Relaxed surfaces of Mn4Si7 (P-4c2)

Miller indices refer to the conventional cell with roughly a = 5.5 Å, c = 17.5 Å. A slab's termination, or an adsorbate's site, needn't be the most stable one. Unless it was free, the lattice is the bulk crystal's, which may come from another functional.

A (112) slab (48 Mn and 84 Si atoms), relaxed in RPBE:
132
Lattice="7.8206 0 0 0 19.114 0 0 0 24.984" pbc="T T F"
Mn 0.047 7.821 7.346
Si 3.544 14.252 7.32
Si 7.754 5.418 7.57
Si 2.012 6.618 7.56
Si 0.496 13.984 7.55
Mn 5.886 13.967 7.637
Si 0.044 2.804 7.784
Si 1.327 9.833 7.794
Si 2.141 1.614 7.946
Mn 1.903 4.221 7.937
Si 6.086 9.196 7.976
Mn 3.82 9.964 8.085
Mn 0.063 0.494 8.234
Si 1.648 17.975 8.196
Si 7.318 16.157 8.338
Mn 1.985 15.696 8.4
Si 5.236 11.874 8.506
Mn 5.897 6.204 8.618
Si 4.637 15.906 8.621
Si 2.574 11.978 8.706
Si 5.825 3.77 8.827
Si 3.854 5.059 8.753
Mn 0.075 12.096 8.846
Si 5.691 1.008 8.941
Si 4.242 7.823 8.945
Mn 3.923 2.542 9.081
Si 3.766 18.462 9.296
Mn 1.945 8.152 9.436
Mn 5.916 17.75 9.427
Si 7.381 7.678 9.591
Mn 3.852 13.866 9.698
Si 6.491 14.175 9.759
Mn 7.794 4.241 9.883
Si 1.343 13.989 9.875
Si 1.714 5.836 9.998
Si 7.783 1.812 10.147
Si 2 3.162 10.127
Si 0.571 10.126 10.088
Mn 5.868 10.223 10.236
Mn 1.981 0.636 10.287
Si 3.214 10.096 10.259
Si 0.204 18.246 10.331
Si 2.516 16.355 10.562
Mn 0.049 15.898 10.69
Mn 3.924 6.387 10.805
Si 6.196 5.623 10.909
Si 7.171 12.185 11.046
Mn 1.977 12.073 11.067
Si 4.604 12.131 11.054
Mn 5.881 2.502 11.18
Si 4.102 4.021 11.212
Si 3.913 1.328 11.297
Si 5.545 16.282 11.312
Si 5.243 8.286 11.434
Si 5.949 19.094 11.422
Mn 3.931 17.969 11.628
Si 2.535 8.169 11.689
Mn 0.004 8.461 11.696
Si 3.391 14.404 11.912
Mn 5.866 14.033 11.964
Mn 1.965 4.555 12.092
Si 7.63 3.6 12.242
Si 0.515 14.304 12.378
Mn 0.03 0.779 12.492
Si 1.874 2.153 12.499
Si 1.28 10.336 12.492
Mn 3.918 10.336 12.492
Si 6.507 10.336 12.492
Si 1.874 18.518 12.485
Si 0.515 6.367 12.606
Si 7.63 17.071 12.742
Mn 1.965 16.116 12.893
Mn 5.866 6.638 13.02
Si 3.391 6.268 13.072
Mn 0.004 12.21 13.288
Si 2.535 12.502 13.295
Mn 3.931 2.703 13.356
Si 5.949 1.577 13.562
Si 5.243 12.385 13.55
Si 3.913 0.23 13.687
Si 5.545 4.389 13.672
Si 4.102 16.65 13.773
Mn 5.881 18.169 13.804
Si 4.604 8.541 13.93
Si 7.171 8.486 13.938
Mn 1.977 8.598 13.917
Si 6.196 15.048 14.075
Mn 3.924 14.284 14.179
Mn 0.049 4.773 14.294
Si 2.516 4.316 14.422
Mn 1.981 0.922 14.697
Si 0.204 2.426 14.653
Mn 5.868 10.448 14.748
Si 3.214 10.575 14.725
Si 7.783 18.859 14.837
Si 0.571 10.546 14.896
Si 2 17.509 14.857
Si 1.714 14.835 14.986
Si 1.343 6.682 15.109
Mn 7.794 16.431 15.101
Si 6.491 6.496 15.225
Mn 3.852 6.805 15.286
Si 7.381 12.994 15.393
Mn 1.945 12.519 15.548
Mn 5.916 2.921 15.557
Si 3.766 2.209 15.688
Mn 3.923 18.13 15.903
Si 5.691 0.55 16.043
Si 4.242 12.848 16.039
Mn 0.075 8.575 16.138
Si 3.854 15.613 16.231
Si 5.825 16.901 16.157
Si 2.574 8.693 16.278
Si 4.637 4.765 16.363
Mn 5.897 14.467 16.366
Si 5.236 8.797 16.478
Si 7.318 4.514 16.646
Mn 1.985 4.975 16.584
Mn 0.063 1.063 16.75
Si 1.648 2.697 16.788
Mn 3.82 10.708 16.9
Si 6.086 11.476 17.008
Mn 1.903 16.45 17.047
Si 2.141 19.057 17.038
Si 1.327 10.838 17.19
Si 0.044 17.868 17.2
Mn 5.886 6.704 17.347
Si 0.496 6.687 17.434
Si 2.012 14.053 17.424
Si 7.754 15.254 17.414
Mn 0.047 12.85 17.638
Si 3.544 6.419 17.664

A (112) slab with O added as an adsorbate (48 Mn, 1 O and 84 Si atoms), relaxed in RPBE with the first 90 atoms held:
133
Lattice="7.8206 0 0 0 19.114 0 0 0 24.984" pbc="T T F"
Mn 0.047 7.821 6.096
Si 3.544 14.252 6.07
Si 7.754 5.418 6.32
Si 2.012 6.618 6.31
Si 0.496 13.984 6.3
Mn 5.886 13.967 6.387
Si 0.044 2.804 6.534
Si 1.327 9.833 6.544
Si 2.141 1.614 6.696
Mn 1.903 4.221 6.687
Si 6.086 9.196 6.726
Mn 3.82 9.964 6.835
Si 1.648 17.975 6.946
Mn 0.063 0.494 6.984
Mn 1.985 15.696 7.15
Si 7.318 16.157 7.088
Si 5.236 11.874 7.256
Mn 5.897 6.204 7.368
Si 4.637 15.906 7.371
Si 3.854 5.059 7.503
Si 2.574 11.978 7.456
Si 5.825 3.77 7.577
Mn 0.075 12.096 7.596
Si 5.691 1.008 7.691
Si 4.242 7.823 7.695
Mn 3.923 2.542 7.831
Si 3.766 18.462 8.046
Mn 1.945 8.152 8.186
Mn 5.916 17.75 8.177
Si 7.381 7.678 8.341
Mn 3.852 13.866 8.448
Si 6.491 14.175 8.509
Mn 7.794 4.241 8.633
Si 1.343 13.989 8.625
Si 1.714 5.836 8.748
Si 0.571 10.126 8.838
Si 7.783 1.812 8.897
Si 2 3.162 8.877
Mn 1.981 0.636 9.037
Si 3.214 10.096 9.009
Mn 5.868 10.223 8.986
Si 0.204 18.246 9.081
Si 2.516 16.355 9.312
Mn 0.049 15.898 9.44
Mn 3.924 6.387 9.555
Si 6.196 5.623 9.659
Mn 1.977 12.073 9.817
Si 4.604 12.131 9.804
Si 7.171 12.185 9.796
Mn 5.881 2.502 9.93
Si 3.913 1.328 10.047
Si 4.102 4.021 9.962
Si 5.545 16.282 10.062
Si 5.243 8.286 10.184
Si 5.949 19.094 10.172
Si 2.535 8.169 10.439
Mn 0.004 8.461 10.446
Mn 3.931 17.969 10.378
Mn 5.866 14.033 10.714
Si 3.391 14.404 10.662
Mn 1.965 4.555 10.842
Si 7.63 3.6 10.992
Si 0.515 14.304 11.128
Mn 0.03 0.779 11.242
Si 1.874 2.153 11.249
Si 1.28 10.336 11.242
Mn 3.918 10.336 11.242
Si 6.507 10.336 11.242
Si 1.874 18.518 11.235
Si 0.515 6.367 11.356
Si 7.63 17.071 11.492
Mn 1.965 16.116 11.643
Si 3.391 6.268 11.822
Mn 5.866 6.638 11.77
Mn 0.004 12.21 12.038
Si 2.535 12.502 12.045
Mn 3.931 2.703 12.106
Si 5.949 1.577 12.312
Si 5.243 12.385 12.3
Si 3.913 0.23 12.437
Si 5.545 4.389 12.422
Si 4.102 16.65 12.523
Mn 5.881 18.169 12.554
Si 4.604 8.541 12.68
Si 7.171 8.486 12.688
Mn 1.977 8.598 12.667
Si 6.196 15.048 12.825
Mn 3.924 14.284 12.929
Mn 0.049 4.773 13.044
Si 2.516 4.316 13.172
Mn 1.983 0.924 13.449
Si 0.201 2.425 13.399
Mn 5.871 10.449 13.496
Si 3.221 10.584 13.47
Si 0.571 10.542 13.647
Si 2.001 17.512 13.606
Si 7.781 18.862 13.589
Si 1.714 14.836 13.737
Si 1.319 6.684 13.88
Mn 7.794 16.432 13.85
Si 6.485 6.507 13.972
Mn 3.836 6.803 14.054
Si 7.376 12.987 14.143
Mn 5.922 2.932 14.315
Mn 1.945 12.518 14.303
Si 3.759 2.246 14.433
Mn 3.924 18.128 14.653
Si 5.684 0.563 14.798
Si 4.238 12.86 14.799
Mn 0.082 8.554 14.886
Si 5.826 16.905 14.904
Si 2.569 8.72 15.002
Si 3.855 15.615 14.98
Mn 5.899 14.471 15.114
Si 4.654 4.774 15.179
Mn 1.997 4.956 15.304
Si 5.271 8.826 15.254
Si 7.324 4.572 15.402
Mn 0.063 1.061 15.499
Si 1.634 2.703 15.523
Mn 3.819 10.714 15.646
Si 6.081 11.486 15.766
Mn 1.904 16.453 15.796
Si 2.142 19.059 15.787
Si 1.31 10.821 15.945
Si 0.046 17.868 15.95
Mn 5.921 6.727 16.1
Si 2.013 14.059 16.176
Si 7.754 15.258 16.166
Si 0.532 6.738 16.268
Si 3.614 6.583 16.393
Mn 0.048 12.856 16.386
O 2.036 6.251 17.077

A (112) slab with O added as an adsorbate (48 Mn, 1 O and 84 Si atoms), relaxed in RPBE with the first 90 atoms held:
133
Lattice="7.8206 0 0 0 19.114 0 0 0 24.984" pbc="T T F"
Mn 0.047 7.821 6.096
Si 3.544 14.252 6.07
Si 7.754 5.418 6.32
Si 2.012 6.618 6.31
Si 0.496 13.984 6.3
Mn 5.886 13.967 6.387
Si 0.044 2.804 6.534
Si 1.327 9.833 6.544
Si 2.141 1.614 6.696
Mn 1.903 4.221 6.687
Si 6.086 9.196 6.726
Mn 3.82 9.964 6.835
Si 1.648 17.975 6.946
Mn 0.063 0.494 6.984
Mn 1.985 15.696 7.15
Si 7.318 16.157 7.088
Si 5.236 11.874 7.256
Mn 5.897 6.204 7.368
Si 4.637 15.906 7.371
Si 3.854 5.059 7.503
Si 2.574 11.978 7.456
Si 5.825 3.77 7.577
Mn 0.075 12.096 7.596
Si 5.691 1.008 7.691
Si 4.242 7.823 7.695
Mn 3.923 2.542 7.831
Si 3.766 18.462 8.046
Mn 1.945 8.152 8.186
Mn 5.916 17.75 8.177
Si 7.381 7.678 8.341
Mn 3.852 13.866 8.448
Si 6.491 14.175 8.509
Mn 7.794 4.241 8.633
Si 1.343 13.989 8.625
Si 1.714 5.836 8.748
Si 0.571 10.126 8.838
Si 7.783 1.812 8.897
Si 2 3.162 8.877
Mn 1.981 0.636 9.037
Si 3.214 10.096 9.009
Mn 5.868 10.223 8.986
Si 0.204 18.246 9.081
Si 2.516 16.355 9.312
Mn 0.049 15.898 9.44
Mn 3.924 6.387 9.555
Si 6.196 5.623 9.659
Mn 1.977 12.073 9.817
Si 4.604 12.131 9.804
Si 7.171 12.185 9.796
Mn 5.881 2.502 9.93
Si 3.913 1.328 10.047
Si 4.102 4.021 9.962
Si 5.545 16.282 10.062
Si 5.243 8.286 10.184
Si 5.949 19.094 10.172
Si 2.535 8.169 10.439
Mn 0.004 8.461 10.446
Mn 3.931 17.969 10.378
Mn 5.866 14.033 10.714
Si 3.391 14.404 10.662
Mn 1.965 4.555 10.842
Si 7.63 3.6 10.992
Si 0.515 14.304 11.128
Mn 0.03 0.779 11.242
Si 1.874 2.153 11.249
Si 1.28 10.336 11.242
Mn 3.918 10.336 11.242
Si 6.507 10.336 11.242
Si 1.874 18.518 11.235
Si 0.515 6.367 11.356
Si 7.63 17.071 11.492
Mn 1.965 16.116 11.643
Si 3.391 6.268 11.822
Mn 5.866 6.638 11.77
Mn 0.004 12.21 12.038
Si 2.535 12.502 12.045
Mn 3.931 2.703 12.106
Si 5.949 1.577 12.312
Si 5.243 12.385 12.3
Si 3.913 0.23 12.437
Si 5.545 4.389 12.422
Si 4.102 16.65 12.523
Mn 5.881 18.169 12.554
Si 4.604 8.541 12.68
Si 7.171 8.486 12.688
Mn 1.977 8.598 12.667
Si 6.196 15.048 12.825
Mn 3.924 14.284 12.929
Mn 0.049 4.773 13.044
Si 2.516 4.316 13.172
Si 0.214 2.421 13.339
Mn 1.97 0.916 13.413
Mn 5.876 10.443 13.5
Si 3.207 10.579 13.472
Si 0.57 10.55 13.648
Si 2.009 17.509 13.614
Si 7.802 18.86 13.563
Si 1.703 14.842 13.732
Si 1.317 6.68 13.83
Mn 7.791 16.447 13.853
Si 6.478 6.452 14.034
Mn 3.824 6.837 14.034
Si 7.368 12.991 14.144
Mn 5.918 2.92 14.32
Mn 1.935 12.534 14.293
Si 3.856 1.961 14.46
Mn 3.926 18.202 14.651
Si 5.78 0.515 14.797
Si 4.218 12.882 14.811
Mn 0.06 8.565 14.885
Si 5.812 16.916 14.913
Si 3.839 15.618 14.989
Si 4.601 4.795 15.093
Si 2.516 8.721 15.063
Mn 5.89 14.487 15.113
Si 5.132 8.818 15.182
Mn 1.974 4.985 15.336
Si 7.658 4.005 15.368
Mn 0.105 1.141 15.465
Si 1.892 2.627 15.555
Mn 3.795 10.735 15.644
Si 6.058 11.504 15.761
Mn 1.894 16.473 15.806
Si 2.139 19.079 15.797
Si 1.328 10.878 15.948
Si 0.029 17.911 15.949
Si 0.598 6.691 16.223
Mn 5.819 6.822 16.162
Si 1.998 14.063 16.184
Si 7.745 15.273 16.16
Si 3.489 6.518 16.379
Mn 0.03 12.865 16.391
O 7.171 6.668 17.365

A (112) slab with CO added as an adsorbate (1 C, 48 Mn, 1 O and 84 Si atoms), relaxed in RPBE with the first 90 atoms held:
134
Lattice="7.8206 0 0 0 19.114 0 0 0 24.984" pbc="T T F"
Mn 0.047 7.821 6.096
Si 3.544 14.252 6.07
Si 7.754 5.418 6.32
Si 2.012 6.618 6.31
Si 0.496 13.984 6.3
Mn 5.886 13.967 6.387
Si 0.044 2.804 6.534
Si 1.327 9.833 6.544
Si 2.141 1.614 6.696
Mn 1.903 4.221 6.687
Si 6.086 9.196 6.726
Mn 3.82 9.964 6.835
Si 1.648 17.975 6.946
Mn 0.063 0.494 6.984
Mn 1.985 15.696 7.15
Si 7.318 16.157 7.088
Si 5.236 11.874 7.256
Mn 5.897 6.204 7.368
Si 4.637 15.906 7.371
Si 3.854 5.059 7.503
Si 2.574 11.978 7.456
Si 5.825 3.77 7.577
Mn 0.075 12.096 7.596
Si 5.691 1.008 7.691
Si 4.242 7.823 7.695
Mn 3.923 2.542 7.831
Si 3.766 18.462 8.046
Mn 1.945 8.152 8.186
Mn 5.916 17.75 8.177
Si 7.381 7.678 8.341
Mn 3.852 13.866 8.448
Si 6.491 14.175 8.509
Mn 7.794 4.241 8.633
Si 1.343 13.989 8.625
Si 1.714 5.836 8.748
Si 0.571 10.126 8.838
Si 7.783 1.812 8.897
Si 2 3.162 8.877
Mn 1.981 0.636 9.037
Si 3.214 10.096 9.009
Mn 5.868 10.223 8.986
Si 0.204 18.246 9.081
Si 2.516 16.355 9.312
Mn 0.049 15.898 9.44
Mn 3.924 6.387 9.555
Si 6.196 5.623 9.659
Mn 1.977 12.073 9.817
Si 4.604 12.131 9.804
Si 7.171 12.185 9.796
Mn 5.881 2.502 9.93
Si 3.913 1.328 10.047
Si 4.102 4.021 9.962
Si 5.545 16.282 10.062
Si 5.243 8.286 10.184
Si 5.949 19.094 10.172
Si 2.535 8.169 10.439
Mn 0.004 8.461 10.446
Mn 3.931 17.969 10.378
Mn 5.866 14.033 10.714
Si 3.391 14.404 10.662
Mn 1.965 4.555 10.842
Si 7.63 3.6 10.992
Si 0.515 14.304 11.128
Mn 0.03 0.779 11.242
Si 1.874 2.153 11.249
Si 1.28 10.336 11.242
Mn 3.918 10.336 11.242
Si 6.507 10.336 11.242
Si 1.874 18.518 11.235
Si 0.515 6.367 11.356
Si 7.63 17.071 11.492
Mn 1.965 16.116 11.643
Si 3.391 6.268 11.822
Mn 5.866 6.638 11.77
Mn 0.004 12.21 12.038
Si 2.535 12.502 12.045
Mn 3.931 2.703 12.106
Si 5.949 1.577 12.312
Si 5.243 12.385 12.3
Si 3.913 0.23 12.437
Si 5.545 4.389 12.422
Si 4.102 16.65 12.523
Mn 5.881 18.169 12.554
Si 4.604 8.541 12.68
Si 7.171 8.486 12.688
Mn 1.977 8.598 12.667
Si 6.196 15.048 12.825
Mn 3.924 14.284 12.929
Mn 0.049 4.773 13.044
Si 2.516 4.316 13.172
Si 0.197 2.421 13.426
Mn 1.973 0.911 13.463
Mn 5.867 10.446 13.496
Si 3.214 10.573 13.474
Si 0.568 10.549 13.644
Si 2.007 17.505 13.614
Si 7.786 18.84 13.588
Si 1.723 14.829 13.733
Mn 7.803 16.409 13.836
Si 1.341 6.684 13.856
Si 6.487 6.507 13.973
Mn 3.852 6.805 14.036
Si 7.407 13.013 14.139
Mn 5.902 2.94 14.298
Mn 1.951 12.515 14.299
Si 3.744 2.228 14.451
Mn 3.946 18.119 14.654
Si 5.719 0.558 14.77
Si 4.241 12.844 14.788
Mn 0.076 8.583 14.887
Si 5.847 16.89 14.94
Si 2.576 8.692 15.028
Si 3.87 15.606 14.98
Si 4.625 4.767 15.117
Mn 5.905 14.449 15.116
Si 5.239 8.798 15.227
Mn 1.975 4.975 15.333
Si 7.302 4.571 15.379
Mn 0.078 1.038 15.603
Si 1.598 2.716 15.593
Mn 3.821 10.703 15.649
Si 6.09 11.484 15.747
Mn 1.916 16.44 15.803
Si 2.159 19.016 15.797
Si 1.322 10.834 15.938
Si 0.056 17.822 15.943
Mn 5.888 6.701 16.1
Si 0.516 6.714 16.185
Si 2.013 14.05 16.174
Si 7.752 15.257 16.169
Si 3.531 6.43 16.412
Mn 0.045 12.852 16.393
C 7.215 1.409 17.25
O 6.789 1.633 18.313

A (112) slab with CO added as an adsorbate (1 C, 48 Mn, 1 O and 84 Si atoms), relaxed in RPBE with the first 90 atoms held:
134
Lattice="7.8206 0 0 0 19.114 0 0 0 24.984" pbc="T T F"
Mn 0.047 7.821 6.096
Si 3.544 14.252 6.07
Si 7.754 5.418 6.32
Si 2.012 6.618 6.31
Si 0.496 13.984 6.3
Mn 5.886 13.967 6.387
Si 0.044 2.804 6.534
Si 1.327 9.833 6.544
Si 2.141 1.614 6.696
Mn 1.903 4.221 6.687
Si 6.086 9.196 6.726
Mn 3.82 9.964 6.835
Si 1.648 17.975 6.946
Mn 0.063 0.494 6.984
Mn 1.985 15.696 7.15
Si 7.318 16.157 7.088
Si 5.236 11.874 7.256
Mn 5.897 6.204 7.368
Si 4.637 15.906 7.371
Si 3.854 5.059 7.503
Si 2.574 11.978 7.456
Si 5.825 3.77 7.577
Mn 0.075 12.096 7.596
Si 5.691 1.008 7.691
Si 4.242 7.823 7.695
Mn 3.923 2.542 7.831
Si 3.766 18.462 8.046
Mn 1.945 8.152 8.186
Mn 5.916 17.75 8.177
Si 7.381 7.678 8.341
Mn 3.852 13.866 8.448
Si 6.491 14.175 8.509
Mn 7.794 4.241 8.633
Si 1.343 13.989 8.625
Si 1.714 5.836 8.748
Si 0.571 10.126 8.838
Si 7.783 1.812 8.897
Si 2 3.162 8.877
Mn 1.981 0.636 9.037
Si 3.214 10.096 9.009
Mn 5.868 10.223 8.986
Si 0.204 18.246 9.081
Si 2.516 16.355 9.312
Mn 0.049 15.898 9.44
Mn 3.924 6.387 9.555
Si 6.196 5.623 9.659
Mn 1.977 12.073 9.817
Si 4.604 12.131 9.804
Si 7.171 12.185 9.796
Mn 5.881 2.502 9.93
Si 3.913 1.328 10.047
Si 4.102 4.021 9.962
Si 5.545 16.282 10.062
Si 5.243 8.286 10.184
Si 5.949 19.094 10.172
Si 2.535 8.169 10.439
Mn 0.004 8.461 10.446
Mn 3.931 17.969 10.378
Mn 5.866 14.033 10.714
Si 3.391 14.404 10.662
Mn 1.965 4.555 10.842
Si 7.63 3.6 10.992
Si 0.515 14.304 11.128
Mn 0.03 0.779 11.242
Si 1.874 2.153 11.249
Si 1.28 10.336 11.242
Mn 3.918 10.336 11.242
Si 6.507 10.336 11.242
Si 1.874 18.518 11.235
Si 0.515 6.367 11.356
Si 7.63 17.071 11.492
Mn 1.965 16.116 11.643
Si 3.391 6.268 11.822
Mn 5.866 6.638 11.77
Mn 0.004 12.21 12.038
Si 2.535 12.502 12.045
Mn 3.931 2.703 12.106
Si 5.949 1.577 12.312
Si 5.243 12.385 12.3
Si 3.913 0.23 12.437
Si 5.545 4.389 12.422
Si 4.102 16.65 12.523
Mn 5.881 18.169 12.554
Si 4.604 8.541 12.68
Si 7.171 8.486 12.688
Mn 1.977 8.598 12.667
Si 6.196 15.048 12.825
Mn 3.924 14.284 12.929
Mn 0.049 4.773 13.044
Si 2.516 4.316 13.172
Mn 1.974 0.924 13.438
Si 0.2 2.43 13.4
Mn 5.874 10.454 13.483
Si 3.24 10.578 13.487
Si 0.642 10.556 13.637
Si 1.999 17.495 13.619
Si 7.788 18.858 13.584
Si 1.696 14.802 13.722
Si 1.347 6.683 13.832
Mn 7.78 16.427 13.856
Si 6.477 6.492 13.984
Mn 3.844 6.813 14.042
Si 7.255 12.835 14.207
Mn 5.911 2.923 14.305
Mn 1.963 12.504 14.3
Si 3.787 2.128 14.445
Mn 3.911 18.171 14.649
Si 4.395 12.726 14.746
Si 5.714 0.55 14.792
Mn 0.029 8.671 14.908
Si 5.802 16.951 14.888
Si 2.546 8.713 15.033
Si 3.839 15.621 15.005
Si 4.606 4.749 15.102
Si 5.165 8.715 15.213
Mn 5.864 14.502 15.171
Mn 1.965 4.997 15.325
Si 7.313 4.507 15.399
Mn 0.074 1.075 15.495
Si 1.673 2.709 15.512
Mn 3.891 10.662 15.665
Si 6.434 10.854 15.757
Mn 1.9 16.451 15.825
Si 2.136 19.072 15.799
Si 1.375 10.881 15.999
Si 0.02 15.216 15.963
Si 0.041 17.884 15.959
Si 0.47 6.717 16.134
Mn 5.855 6.667 16.108
Si 2.008 13.966 16.189
Si 3.52 6.392 16.43
Mn 7.802 12.804 16.427
C 5.808 13.961 16.886
O 5.89 13.551 18.006

A (112) slab with N added as an adsorbate (48 Mn, 1 N and 84 Si atoms), relaxed in RPBE with the first 90 atoms held:
133
Lattice="7.8206 0 0 0 19.114 0 0 0 24.984" pbc="T T F"
Mn 0.047 7.821 6.096
Si 3.544 14.252 6.07
Si 7.754 5.418 6.32
Si 2.012 6.618 6.31
Si 0.496 13.984 6.3
Mn 5.886 13.967 6.387
Si 0.044 2.804 6.534
Si 1.327 9.833 6.544
Si 2.141 1.614 6.696
Mn 1.903 4.221 6.687
Si 6.086 9.196 6.726
Mn 3.82 9.964 6.835
Si 1.648 17.975 6.946
Mn 0.063 0.494 6.984
Mn 1.985 15.696 7.15
Si 7.318 16.157 7.088
Si 5.236 11.874 7.256
Mn 5.897 6.204 7.368
Si 4.637 15.906 7.371
Si 3.854 5.059 7.503
Si 2.574 11.978 7.456
Si 5.825 3.77 7.577
Mn 0.075 12.096 7.596
Si 5.691 1.008 7.691
Si 4.242 7.823 7.695
Mn 3.923 2.542 7.831
Si 3.766 18.462 8.046
Mn 1.945 8.152 8.186
Mn 5.916 17.75 8.177
Si 7.381 7.678 8.341
Mn 3.852 13.866 8.448
Si 6.491 14.175 8.509
Mn 7.794 4.241 8.633
Si 1.343 13.989 8.625
Si 1.714 5.836 8.748
Si 0.571 10.126 8.838
Si 7.783 1.812 8.897
Si 2 3.162 8.877
Mn 1.981 0.636 9.037
Si 3.214 10.096 9.009
Mn 5.868 10.223 8.986
Si 0.204 18.246 9.081
Si 2.516 16.355 9.312
Mn 0.049 15.898 9.44
Mn 3.924 6.387 9.555
Si 6.196 5.623 9.659
Mn 1.977 12.073 9.817
Si 4.604 12.131 9.804
Si 7.171 12.185 9.796
Mn 5.881 2.502 9.93
Si 3.913 1.328 10.047
Si 4.102 4.021 9.962
Si 5.545 16.282 10.062
Si 5.243 8.286 10.184
Si 5.949 19.094 10.172
Si 2.535 8.169 10.439
Mn 0.004 8.461 10.446
Mn 3.931 17.969 10.378
Mn 5.866 14.033 10.714
Si 3.391 14.404 10.662
Mn 1.965 4.555 10.842
Si 7.63 3.6 10.992
Si 0.515 14.304 11.128
Mn 0.03 0.779 11.242
Si 1.874 2.153 11.249
Si 1.28 10.336 11.242
Mn 3.918 10.336 11.242
Si 6.507 10.336 11.242
Si 1.874 18.518 11.235
Si 0.515 6.367 11.356
Si 7.63 17.071 11.492
Mn 1.965 16.116 11.643
Si 3.391 6.268 11.822
Mn 5.866 6.638 11.77
Mn 0.004 12.21 12.038
Si 2.535 12.502 12.045
Mn 3.931 2.703 12.106
Si 5.949 1.577 12.312
Si 5.243 12.385 12.3
Si 3.913 0.23 12.437
Si 5.545 4.389 12.422
Si 4.102 16.65 12.523
Mn 5.881 18.169 12.554
Si 4.604 8.541 12.68
Si 7.171 8.486 12.688
Mn 1.977 8.598 12.667
Si 6.196 15.048 12.825
Mn 3.924 14.284 12.929
Mn 0.049 4.773 13.044
Si 2.516 4.316 13.172
Mn 1.98 0.925 13.438
Si 0.201 2.429 13.404
Mn 5.867 10.438 13.488
Si 3.214 10.575 13.473
Si 2 17.538 13.571
Si 7.774 18.871 13.594
Si 0.563 10.548 13.654
Si 1.723 14.836 13.724
Si 1.343 6.683 13.858
Mn 7.814 16.436 13.893
Si 6.492 6.499 13.975
Mn 3.852 6.805 14.035
Si 7.389 13.02 14.146
Mn 5.913 2.921 14.31
Mn 1.934 12.514 14.286
Si 3.75 2.248 14.438
Mn 3.903 18.112 14.654
Si 5.666 0.554 14.816
Si 4.218 12.868 14.814
Mn 0.073 8.574 14.887
Si 5.823 16.891 14.901
Si 2.571 8.697 15.026
Si 3.831 15.61 15.014
Si 4.643 4.773 15.114
Mn 5.887 14.468 15.115
Si 5.234 8.797 15.228
Mn 1.987 4.975 15.333
Si 7.315 4.52 15.397
Mn 0.038 1.097 15.498
Si 1.63 2.714 15.556
Mn 3.821 10.707 15.647
Si 6.079 11.469 15.711
Si 2.104 19.092 15.726
Mn 1.835 16.474 15.752
Si 1.343 10.855 15.951
Mn 5.889 6.704 16.099
Si 1.962 14.027 16.139
Si 7.747 17.954 16.07
Si 0.501 6.69 16.183
Si 3.542 6.425 16.412
Mn 0.027 12.825 16.41
Si 7.618 15.162 16.438
N 0.466 16.636 17.131
